Relaxed structures: Al0.5625Ga0.4375P/AlAs0.0625P0.9375 on Al0.5625Ga0.4375P(001)

Each layer is strained to the substrate's lattice, and an alloy is one quasirandom cell.

A superlattice of the two layers (Al37As2Ga11P46), relaxed in r2SCAN:
96
Lattice="7.7089 0 0 0 7.7089 0 0 0 32.8646" pbc="T T T"
Ga 3.865 3.857 0.692
Al 7.702 3.856 0.687
Al -0.001 7.707 0.681
Al 3.855 7.708 0.682
P 1.927 0 2.045
P 5.782 -0.001 2.047
P 1.927 3.853 2.043
P 5.784 3.854 2.058
Al 1.929 1.929 3.409
Ga 5.78 1.928 3.414
Ga 1.929 5.777 3.409
Ga 5.78 5.78 3.414
P 0.001 1.928 4.774
P 3.854 1.927 4.775
P 0.001 5.783 4.772
P 3.854 5.783 4.774
Al 3.856 0 6.137
Al 7.708 0 6.137
Ga 3.856 3.857 6.133
Ga 7.707 3.857 6.133
P 1.928 0 7.499
P 5.781 -0.001 7.5
P 1.927 3.855 7.497
P 5.781 3.853 7.498
Al 1.928 1.929 8.861
Al 5.781 1.927 8.865
Al 1.927 5.78 8.859
Ga 5.78 5.777 8.861
P 0.001 1.927 10.228
P 3.853 1.927 10.228
P 0 5.782 10.225
P 3.853 5.783 10.226
Al 0.003 3.857 11.586
Ga 3.854 3.858 11.59
Al 0 7.707 11.593
Al 3.855 7.708 11.594
P 5.783 3.855 12.941
P 5.782 -0.001 12.955
P 1.927 3.855 12.956
P 1.927 7.707 12.957
Al 1.929 1.927 14.321
Ga 5.78 1.937 14.308
Ga 1.929 5.779 14.323
Ga 5.78 5.772 14.31
P 3.861 1.936 15.683
P 7.702 1.938 15.68
P 3.862 5.772 15.684
P 7.701 5.771 15.682
Al 3.897 0 17.026
Al 7.667 0 17.025
Al 3.859 3.854 17.065
Al 7.705 3.854 17.064
As 1.927 0 18.434
P 1.927 3.855 18.434
P 5.782 3.856 18.438
P 5.782 7.708 18.437
Al 5.782 1.929 19.808
Al 1.927 1.967 19.843
Al 1.927 5.742 19.844
Al 5.782 5.78 19.81
P 3.863 1.933 21.194
P 7.701 1.933 21.194
P 3.862 5.776 21.194
P 7.701 5.776 21.195
Al 0 0 22.558
Al 3.854 0 22.558
Al 3.86 3.854 22.566
Al 7.703 3.854 22.566
P 1.927 0 23.93
P 5.782 0 23.929
P 1.927 3.854 23.93
P 5.782 3.854 23.93
Al 1.927 1.927 25.302
Al 5.782 1.933 25.294
Al 1.927 5.782 25.302
Al 5.782 5.776 25.294
P 3.86 1.935 26.665
P 7.703 1.935 26.666
P 3.86 5.774 26.666
P 7.703 5.774 26.666
Al 3.894 0 28.016
Al 7.669 0 28.017
Al 3.856 3.854 28.051
Al 7.707 3.854 28.051
As 1.929 0 29.427
P 5.78 0.001 29.427
P 1.927 3.854 29.423
P 5.781 3.854 29.423
Al 5.781 1.931 30.798
Al 1.927 1.969 30.836
Al 1.927 5.74 30.835
Al 5.781 5.778 30.796
P 3.863 1.933 32.184
P 7.699 1.934 32.184
P 3.864 5.776 32.182
P 7.698 5.776 32.182
